Relaxed surfaces of Co2Al4Ni3 (P-31m)

Miller indices refer to the conventional cell with roughly a = 7.0 Å, c = 4.9 Å. A slab's termination, or an adsorbate's site, needn't be the most stable one. Unless it was free, the lattice is the bulk crystal's, which may come from another functional.

A (10-10) slab (16 Al, 8 Co and 12 Ni atoms, net moment 2.6 μB), relaxed in RPBE:
36
Lattice="4.9979 0 0 -0.0047 7.11 0 0 0 24.3235" pbc="T T F"
Al 0 0 6.88
Al 1.643 2.372 6.989
Al 3.351 4.738 6.989
Co 2.499 0 7.112
Ni 4.138 2.347 7.142
Ni 0.855 4.763 7.142
Ni 0.829 1.173 9.102
Al 3.331 1.183 9.088
Co -0.002 3.555 9.08
Co 2.497 3.555 9.092
Al 1.662 5.927 9.088
Ni 4.164 5.937 9.102
Al 1.633 2.381 11.112
Ni 4.123 2.352 11.141
Al 3.36 4.729 11.112
Ni 0.87 4.758 11.141
Al 0 0 11.15
Co 2.499 0 11.152
Ni 0.873 1.203 13.183
Al 3.363 1.174 13.212
Al -0.002 3.555 13.173
Co 2.497 3.555 13.171
Al 1.63 5.936 13.212
Ni 4.121 5.906 13.183
Co 0 0 15.244
Co 2.499 0 15.231
Al 1.664 2.372 15.236
Ni 4.166 2.382 15.222
Ni 0.827 4.728 15.222
Al 3.329 4.738 15.236
Ni 0.858 1.208 17.181
Co 2.497 3.555 17.211
Ni 4.135 5.902 17.181
Al 3.353 1.183 17.335
Al 1.64 5.927 17.335
Al -0.002 3.555 17.443

A (10-10) slab with H added as an adsorbate (16 Al, 8 Co, 1 H and 12 Ni atoms, net moment 2.5 μB), relaxed in RPBE with the first 24 atoms held:
37
Lattice="4.9979 0 0 -0.0047 7.11 0 0 0 24.3235" pbc="T T F"
Al 0 0 5.63
Al 1.643 2.372 5.739
Al 3.351 4.738 5.739
Co 2.499 0 5.862
Ni 4.138 2.347 5.892
Ni 0.855 4.763 5.892
Al 3.331 1.183 7.838
Co -0.002 3.555 7.83
Co 2.497 3.555 7.842
Al 1.662 5.927 7.838
Ni 0.829 1.173 7.852
Ni 4.164 5.937 7.852
Al 0 0 9.9
Co 2.499 0 9.902
Al 1.633 2.381 9.862
Ni 4.123 2.352 9.891
Al 3.36 4.729 9.862
Ni 0.87 4.758 9.891
Ni 0.873 1.203 11.933
Al -0.002 3.555 11.923
Co 2.497 3.555 11.921
Ni 4.121 5.906 11.933
Al 3.363 1.174 11.962
Al 1.63 5.936 11.962
Co 2.484 0.007 13.992
Al 1.675 2.38 13.978
Ni 4.168 2.408 13.98
Ni 0.819 4.718 13.966
Al 3.322 4.752 13.957
Co 4.965 7.108 14.022
Ni 0.873 1.255 15.932
Co 2.522 3.639 15.985
Ni 4.028 5.87 15.976
Al 1.53 5.975 16.021
Al 3.357 1.214 16.066
Al 0.038 3.543 16.157
H 3.519 4.603 16.977

A (10-10) slab with H added as an adsorbate (16 Al, 8 Co, 1 H and 12 Ni atoms, net moment 2.9 μB), relaxed in RPBE with the first 24 atoms held:
37
Lattice="4.9979 0 0 -0.0047 7.11 0 0 0 24.3235" pbc="T T F"
Al 0 0 5.63
Al 1.643 2.372 5.739
Al 3.351 4.738 5.739
Co 2.499 0 5.862
Ni 4.138 2.347 5.892
Ni 0.855 4.763 5.892
Al 3.331 1.183 7.838
Co -0.002 3.555 7.83
Co 2.497 3.555 7.842
Al 1.662 5.927 7.838
Ni 0.829 1.173 7.852
Ni 4.164 5.937 7.852
Al 0 0 9.9
Co 2.499 0 9.902
Al 1.633 2.381 9.862
Ni 4.123 2.352 9.891
Al 3.36 4.729 9.862
Ni 0.87 4.758 9.891
Ni 0.873 1.203 11.933
Al -0.002 3.555 11.923
Co 2.497 3.555 11.921
Ni 4.121 5.906 11.933
Al 3.363 1.174 11.962
Al 1.63 5.936 11.962
Co 0.017 0 13.974
Al 1.653 2.356 13.992
Ni 4.143 2.383 13.999
Ni 0.843 4.72 13.984
Al 3.341 4.737 13.977
Co 2.51 7.102 13.977
Ni 0.886 1.141 15.939
Ni 4.208 5.9 15.899
Co 2.54 3.531 15.978
Al 3.383 1.161 16.091
Al 1.708 5.887 16.076
Al 0.043 3.525 16.166
H 1.781 4.053 17.228

A (10-10) slab with CH3 added as an adsorbate (16 Al, 1 C, 8 Co, 3 H and 12 Ni atoms, net moment 2.3 μB), relaxed in RPBE with the first 24 atoms held:
40
Lattice="4.9979 0 0 -0.0047 7.11 0 0 0 24.3235" pbc="T T F"
Al 0 0 5.63
Al 1.643 2.372 5.739
Al 3.351 4.738 5.739
Co 2.499 0 5.862
Ni 4.138 2.347 5.892
Ni 0.855 4.763 5.892
Al 3.331 1.183 7.838
Co -0.002 3.555 7.83
Co 2.497 3.555 7.842
Al 1.662 5.927 7.838
Ni 0.829 1.173 7.852
Ni 4.164 5.937 7.852
Al 0 0 9.9
Co 2.499 0 9.902
Al 1.633 2.381 9.862
Ni 4.123 2.352 9.891
Al 3.36 4.729 9.862
Ni 0.87 4.758 9.891
Ni 0.873 1.203 11.933
Al -0.002 3.555 11.923
Co 2.497 3.555 11.921
Ni 4.121 5.906 11.933
Al 3.363 1.174 11.962
Al 1.63 5.936 11.962
Ni 0.83 4.711 13.949
Co 2.465 0.018 13.982
Al 1.677 2.395 13.982
Ni 4.162 2.42 13.985
Al 3.331 4.774 13.976
Co 4.925 7.1 14.024
Ni 0.822 1.285 15.909
Al 1.454 6.027 15.943
Al 3.317 1.224 16.031
Co 2.478 3.69 16.021
Al 0.012 3.58 16.122
Ni 3.964 5.876 16.061
C 3.694 4.48 17.741
H 2.727 3.98 18.01
H 3.658 5.494 18.185
H 4.483 3.937 18.297

A (10-10) slab with CH3 added as an adsorbate (16 Al, 1 C, 8 Co, 3 H and 12 Ni atoms, net moment 2.3 μB), relaxed in RPBE with the first 24 atoms held:
40
Lattice="4.9979 0 0 -0.0047 7.11 0 0 0 24.3235" pbc="T T F"
Al 0 0 5.63
Al 1.643 2.372 5.739
Al 3.351 4.738 5.739
Co 2.499 0 5.862
Ni 4.138 2.347 5.892
Ni 0.855 4.763 5.892
Al 3.331 1.183 7.838
Co -0.002 3.555 7.83
Co 2.497 3.555 7.842
Al 1.662 5.927 7.838
Ni 0.829 1.173 7.852
Ni 4.164 5.937 7.852
Al 0 0 9.9
Co 2.499 0 9.902
Al 1.633 2.381 9.862
Ni 4.123 2.352 9.891
Al 3.36 4.729 9.862
Ni 0.87 4.758 9.891
Ni 0.873 1.203 11.933
Al -0.002 3.555 11.923
Co 2.497 3.555 11.921
Ni 4.121 5.906 11.933
Al 3.363 1.174 11.962
Al 1.63 5.936 11.962
Co 0.053 0.02 14.023
Co 2.533 0 13.985
Al 1.653 2.352 13.976
Ni 4.155 2.375 13.982
Ni 0.82 4.707 13.963
Al 3.305 4.72 13.99
Ni 4.111 5.924 15.909
Al 3.401 1.157 16.033
Ni 0.899 1.266 16.037
Co 2.394 3.488 16.035
Al 1.618 5.908 16.023
Al 4.9 3.622 16.067
C 2.136 1.999 17.723
H 2.234 3.06 18.055
H 2.94 1.44 18.239
H 1.19 1.62 18.158
